Relaxed surfaces of IrWO6 (P21/c)

Miller indices refer to the conventional cell with roughly a = 5.4 Å, b = 5.4 Å, c = 9.3 Å, beta = 125.1°. A slab's termination, or an adsorbate's site, needn't be the most stable one. Unless it was free, the lattice is the bulk crystal's, which may come from another functional.

A (001) slab with Cl added as an adsorbate (1 Cl, 2 Ir, 12 O and 2 W atoms, net moment 1 μB), relaxed in RPBE with the first 9 atoms held:
17
Lattice="0 5.3952 0 -5.3952 0 0 0 0 22.3632" pbc="T T F"
O 0 0.001 5.957
Ir 0 0 7.738
O -4.011 1.384 7.852
O -1.384 1.384 7.852
O -4.011 4.011 7.851
O -1.384 4.011 7.851
W -2.698 2.698 8.244
O 0 5.393 9.845
O -2.698 2.699 10.016
W 0 0.03 11.62
O -4.083 1.331 11.994
O -1.312 1.331 11.994
O -4.083 4.092 12.029
O -1.313 4.092 12.029
Ir -2.698 2.729 12.051
O -2.698 2.609 13.979
Cl -2.698 4.044 14.902

A (001) slab (4 Ir, 24 O and 4 W atoms), relaxed in r2SCAN:
32
Lattice="5.2166 0 0 0 5.2683 0 0 0 29.6338" pbc="T T F"
O 5.001 5.245 7.159
O 1.21 1.51 8.813
O 1.523 4.077 8.819
Ir 0.018 0.002 8.907
O 3.756 1.209 9.166
O 4.055 3.771 9.165
W 2.582 2.641 9.376
O 0.254 0.026 10.949
O 2.293 2.666 11.104
O 3.709 1.123 12.749
O 4.086 3.757 12.746
W 0.003 5.261 12.728
O 1.092 1.492 13.143
Ir 2.604 2.624 13.075
O 1.476 4.139 13.143
O 4.931 5.225 14.776
O 2.891 2.59 14.855
O 1.129 1.506 16.488
O 1.513 4.128 16.488
Ir 0.001 5.259 16.556
O 3.735 1.123 16.885
W 2.603 2.627 16.903
O 4.113 3.758 16.882
O 0.313 0.033 18.527
O 2.351 2.661 18.681
W 0.023 0.009 20.255
O 3.767 1.139 20.466
O 4.066 3.844 20.465
Ir 2.587 2.638 20.724
O 1.083 1.444 20.812
O 1.396 4.146 20.818
O 2.82 2.613 22.472
